Relaxed structures from a DFT study of the aqueous equilibrium [GaCl(H2O)5]²⁺ ⇌ [GaCl(OH)(H2O)4]⁺ + H⁺

They can include metastable forms and fragments. Learned potentials proposed many of the starting structures.

A dissolved species (1 Cl, 1 Ga, 8 H and 4 O atoms, charge +2, singlet), relaxed in B3LYP-D4 in a continuum of water:
14
pbc="F F F"
Ga 0.325 -0.433 0.079
Cl 1.617 -2.15 0.404
O 0.657 0.401 1.889
O 1.048 1.215 -0.668
O -1.566 -0.547 0.531
O -0.222 -0.958 -1.794
H 0.183 1.229 2.094
H 0.552 -0.176 2.667
H 1.225 1.99 -0.102
H 0.707 1.537 -1.523
H -1.91 -0.001 1.262
H -2.251 -0.596 -0.161
H 0.497 -1.129 -2.429
H -0.862 -0.381 -2.251

A dissolved species (1 Cl, 1 Ga, 8 H and 4 O atoms, charge +2, singlet), relaxed in B3LYP-D4 in a continuum of water:
14
pbc="F F F"
Ga 0.125 -0.289 0.444
Cl 0.395 -1.293 2.352
O -1.032 -1.724 -0.387
O 1.316 1.282 0.885
O -1.354 0.967 0.217
O 1.352 -0.627 -1.026
H -1.403 -1.538 -1.27
H -1.765 -2.072 0.152
H 1.336 2.023 0.251
H 1.214 1.678 1.769
H -1.161 1.916 0.106
H -2.091 0.733 -0.377
H 2.012 0.041 -1.29
H 1.056 -1.098 -1.827

A dissolved species (1 Cl, 1 Ga, 8 H and 4 O atoms, charge +2, singlet), relaxed in B3LYP-D4 in a continuum of water:
14
pbc="F F F"
Ga -0.203 -0.495 -0.115
Cl -1.226 -2.302 -0.762
O 1.119 -0.481 -1.65
O -0.832 1.254 -0.699
O -1.279 -0.276 1.581
O 1.357 -0.545 1.044
H -0.271 1.791 -1.289
H 2.242 -0.35 0.683
H -1.176 0.561 2.072
H 0.77 -0.683 -2.537
H 1.312 -0.178 1.947
H -1.26 1.848 -0.056
H -2.236 -0.452 1.529
H 1.683 0.309 -1.748

A dissolved species (1 Cl, 1 Ga, 10 H and 5 O atoms, charge +2, singlet), relaxed in B3LYP-D4 in a continuum of water:
17
pbc="F F F"
Ga 0.148 -0.397 0.11
Cl 1.322 -2.197 0.751
O -0.066 -1.018 -1.804
O -1.662 -1.233 0.503
O 1.741 0.757 -0.438
O -0.92 1.232 -0.501
O 0.147 0.437 1.956
H 0.652 -1.553 -2.187
H 0.844 0.16 2.577
H -0.442 2.08 -0.509
H 2.421 0.908 0.242
H -2.307 -1.223 -0.227
H -1.774 1.393 -0.062
H -0.288 -0.332 -2.46
H 0.098 1.409 2.001
H -2.126 -0.893 1.289
H 2.211 0.47 -1.242

A dissolved species (1 Cl, 1 Ga, 10 H and 5 O atoms, charge +2, singlet), relaxed in B3LYP-D4 in a continuum of water:
17
pbc="F F F"
Ga 0.2 -0.198 -0.425
Cl 0.93 -1.169 -2.306
O -0.442 0.723 1.291
O 1.827 0.988 -0.223
O -1.523 -1.266 -0.388
O -0.781 1.303 -1.391
O 1.093 -1.537 0.821
H -1.278 1.219 1.241
H -0.485 0.183 2.1
H 2.265 1.293 -1.037
H 1.722 1.768 0.352
H -1.499 -2.158 -0.778
H -1.971 -1.346 0.473
H -1.749 1.208 -1.45
H -0.612 2.207 -1.071
H 1.802 -1.18 1.385
H 0.498 -2.038 1.407

A dissolved species (1 Cl, 1 Ga, 10 H and 5 O atoms, charge +2, singlet), relaxed in B3LYP-D4 in a continuum of water:
17
pbc="F F F"
Ga -0.305 0.239 -0.329
Cl -1.385 1.61 -1.734
O -1.944 -0.186 0.776
O 0.184 1.715 0.992
O 1.463 0.441 -1.306
O 0.672 -1.025 0.953
O -0.688 -1.437 -1.415
H -2.592 0.531 0.891
H -1.783 -0.565 1.659
H 0.084 1.498 1.937
H 1.077 2.091 0.89
H 1.596 1.263 -1.812
H 2.274 0.293 -0.787
H 1.366 -0.636 1.515
H 1.047 -1.837 0.568
H 0.08 -1.84 -1.858
H -1.145 -2.155 -0.942

A dissolved species with 12 outer waters (1 Cl, 1 Ga, 34 H and 17 O atoms, charge +2, singlet), relaxed in B3LYP-D4 in a continuum of water:
53
pbc="F F F"
Ga 0.915 -1.016 1.456
Cl 2.225 -2.326 2.793
O 1.122 -2.254 -0.151
O -0.809 -1.993 1.881
O 2.484 0.115 0.853
O -0.198 0.224 0.268
O 0.481 0.23 2.991
H 1.686 -1.844 -0.864
H 1.21 0.874 3.277
H 0.227 0.533 -0.586
H 2.326 1.099 0.854
H -1.173 -2.419 1.059
H -1.133 -0.052 0.04
H 0.235 -2.47 -0.543
H -0.313 0.768 2.841
H -1.541 -1.404 2.212
H 2.761 -0.126 -0.071
O 2.692 -0.766 -1.673
H 3.422 -0.956 -2.311
H 2.103 -0.084 -2.066
O -2.895 -0.418 2.54
H -2.694 0.427 2.976
H -3.588 -0.826 3.083
O 2.367 1.918 3.612
H 2.372 2.417 2.762
H 2.115 2.562 4.293
O -0.7 2.878 0.836
H -0.581 1.901 0.813
H -1.05 3.076 1.718
O 0.832 1.195 -1.986
H 0.041 1.417 -2.549
H 1.241 2.047 -1.766
O -2.763 -0.255 -0.264
H -3.031 -0.291 0.678
H -2.945 0.667 -0.558
O 2.075 2.77 1.024
H 1.123 2.994 0.9
H 2.582 3.395 0.483
O -1.472 -2.74 -0.611
H -2.047 -1.969 -0.786
H -1.924 -3.544 -0.968
O 4.755 -1.385 -3.355
H 5.379 -0.657 -3.504
H 4.474 -1.65 -4.246
O -2.776 2.418 -0.999
H -3.518 3.041 -0.966
H -2.112 2.746 -0.348
O -1.416 1.844 -3.324
H -1.849 1.089 -3.751
H -1.986 2.066 -2.548
O -2.617 -5.03 -1.554
H -3.568 -5.111 -1.376
H -2.541 -5.126 -2.517

A dissolved species (1 Cl, 1 Ga, 9 H and 5 O atoms, charge +1, singlet), relaxed in B3LYP-D4 in a continuum of water:
16
pbc="F F F"
Ga -0.085 -0.083 0.078
Cl -2.208 -0.857 0.343
O 0.112 0.011 2.161
O 1.631 0.59 -0.16
O -0.804 1.876 0.03
O -0.296 -0.244 -1.999
O 0.623 -2.05 0.16
H 0.672 0.745 2.468
H -0.713 0.063 2.674
H 2.285 0.104 0.362
H -1.666 2.023 -0.396
H -0.184 2.498 -0.389
H 0.38 0.26 -2.485
H -1.153 0.014 -2.38
H -0.01 -2.746 -0.089
H 1.419 -2.202 -0.379

A dissolved species (1 Cl, 1 Ga, 7 H and 4 O atoms, charge +1, singlet), relaxed in B3LYP-D4 in a continuum of water:
13
pbc="F F F"
Ga -0.049 0.488 0.248
Cl -1.225 2.294 -0.19
O 0.985 0.122 1.702
O 1.641 1.228 -0.697
O -1.717 -0.513 1.019
O -0.136 -0.83 -1.245
H 0.47 -0.254 2.431
H 2.436 0.673 -0.613
H 1.568 1.459 -1.639
H -1.561 -1.436 1.289
H -2.526 -0.525 0.478
H 0.693 -1.029 -1.716
H -0.581 -1.679 -1.067

A dissolved species (1 Cl, 1 Ga, 9 H and 5 O atoms, charge +1, singlet), relaxed in B3LYP-D4 in a continuum of water:
16
pbc="F F F"
Ga -0.167 0.065 0.128
Cl -2.264 -0.817 0.124
O -0.176 0.036 2.211
O 1.521 0.842 0.191
O -0.987 1.979 0.217
O -0.208 0.121 -1.97
O 0.634 -1.878 0.101
H -0.668 -0.689 2.633
H 0.719 0.018 2.594
H 2.126 0.451 -0.455
H -1.853 2.105 -0.206
H -0.399 2.658 -0.157
H 0.673 0.149 -2.381
H -0.693 -0.595 -2.416
H 0.174 -2.534 -0.45
H 1.569 -1.91 -0.165

A dissolved species (1 Cl, 1 Ga, 9 H and 5 O atoms, charge +1, singlet), relaxed in B3LYP-D4 in a continuum of water:
16
pbc="F F F"
Ga -0.046 -0.662 0.036
Cl -1.082 -2.533 0.813
O 1.448 -1.454 -0.739
O 0.908 -0.236 1.845
O -1.62 0.465 0.788
O -1.135 -0.567 -1.729
O 0.577 1.317 -0.491
H -1.71 0.21 -1.845
H 2.028 -0.788 -1.137
H -1.407 1.396 0.975
H 0.718 0.632 2.24
H 1.456 1.555 -0.149
H -0.582 -0.621 -2.527
H 1.878 -0.299 1.783
H -2.043 0.107 1.587
H 0.614 1.476 -1.449

A dissolved species (1 Cl, 1 Ga, 9 H and 5 O atoms, charge +1, singlet), relaxed in B3LYP-D4 in a continuum of water:
16
pbc="F F F"
Ga 0.499 -0.054 0.436
Cl 2.115 -1.298 1.446
O -0.237 -1.791 -0.436
O 1.56 0.189 -1.343
O -0.951 -0.448 1.872
O -1.147 0.71 -0.696
O 0.946 1.618 1.117
H 0.425 -2.475 -0.637
H -1.738 -0.938 1.578
H 0.357 2.303 0.769
H -0.898 1.375 -1.36
H 1.122 -0.123 -2.154
H -1.84 1.125 -0.154
H -0.755 -1.653 -1.249
H 1.819 1.112 -1.512
H -1.277 0.349 2.325

A dissolved species with 12 outer waters (1 Cl, 1 Ga, 33 H and 17 O atoms, charge +1, singlet), relaxed in B3LYP-D4 in a continuum of water:
52
pbc="F F F"
Ga -0.814 0.431 -0.012
Cl -3.036 -0.254 -0.105
O -1.073 0.774 1.989
O 1.032 0.973 0.114
O -1.362 2.352 -0.36
O -0.693 0.097 -2.058
O -0.204 -1.526 0.278
H -1.39 0.015 2.561
H -0.268 1.154 2.415
H 1.624 0.207 0.086
H -1.805 2.445 -1.242
H -0.651 3.067 -0.346
H 0.228 0.169 -2.429
H -1.02 -0.811 -2.332
H -0.906 -2.204 0.055
H 0.577 -1.745 -0.315
O 2.241 2.529 -1.618
H 3.149 2.673 -1.31
H 1.801 1.959 -0.913
O 1.856 -2.016 -1.321
H 2.704 -2.101 -0.86
H 1.963 -1.249 -1.929
O -2.34 2.206 -2.896
H -1.912 2.821 -3.512
H -1.768 1.409 -2.891
O -0.918 -5.146 1.543
H -0.427 -4.435 2.019
H -0.235 -5.744 1.203
O -1.959 -3.453 -0.302
H -1.639 -4.166 0.312
H -2.834 -3.187 0.021
O 0.18 -2.875 2.68
H 1.051 -2.824 3.102
H 0.238 -2.324 1.866
O 0.397 4.31 -0.464
H 0.737 4.505 0.445
H 1.14 3.868 -0.928
O 1.308 1.998 2.527
H 1.365 1.63 1.595
H 2.01 1.564 3.035
O -1.536 -2.315 -2.808
H -0.853 -2.779 -3.317
H -1.657 -2.848 -1.991
O 1.828 0.21 -2.996
H 2.125 1.094 -2.665
H 1.97 0.208 -3.955
O 1.231 4.7 2.132
H 2.117 5.084 2.214
H 1.34 3.744 2.362
O -1.883 -1.256 3.501
H -1.145 -1.899 3.378
H -1.885 -1.039 4.446

A dissolved species with 12 outer waters (1 Cl, 1 Ga, 31 H and 16 O atoms, charge +1, singlet), relaxed in B3LYP-D4 in a continuum of water:
49
pbc="F F F"
Ga -0.228 0.913 0.887
Cl -1.509 2.718 0.545
O 0.572 0.614 2.535
O 1.483 1.819 0.295
O -1.825 -0.278 1.439
O -0.09 -0.193 -0.704
H -0.104 0.491 3.23
H 2.222 1.147 0.295
H 1.451 2.224 -0.624
H -1.475 -1.191 1.635
H -2.539 -0.406 0.743
H 0.742 -0.257 -1.251
H -0.594 -1.069 -0.79
O -1.406 -2.434 -0.903
H -1.203 -2.762 -0.001
H -2.298 -2.025 -0.824
O -3.547 -0.732 -0.507
H -4.514 -0.817 -0.334
H -3.426 0.009 -1.148
O -2.942 1.407 -2.135
H -2.268 1.138 -2.779
H -2.45 1.921 -1.467
O -6.244 -0.983 -0.022
H -6.471 -0.884 0.917
H -6.586 -1.859 -0.262
O 5.184 1.486 -0.83
H 5.209 2.333 -0.36
H 4.615 0.904 -0.278
O 1.86 -1.661 2.176
H 1.416 -0.796 2.43
H 2.337 -1.962 2.964
O -0.667 -2.701 1.773
H 0.277 -2.465 1.952
H -0.935 -3.308 2.479
O 2.087 -0.591 -2.174
H 2.06 -1.353 -2.771
H 2.602 0.119 -2.633
O 1.398 2.92 -2.111
H 2.159 2.483 -2.565
H 0.61 2.619 -2.589
O 3.564 1.525 -3.018
H 4.233 1.573 -2.286
H 4.049 1.636 -3.849
O -1.827 0.444 4.193
H -2.145 0.179 3.307
H -1.959 -0.341 4.746
O 3.276 -0.201 0.274
H 2.936 -0.561 -0.575
H 2.91 -0.791 0.974
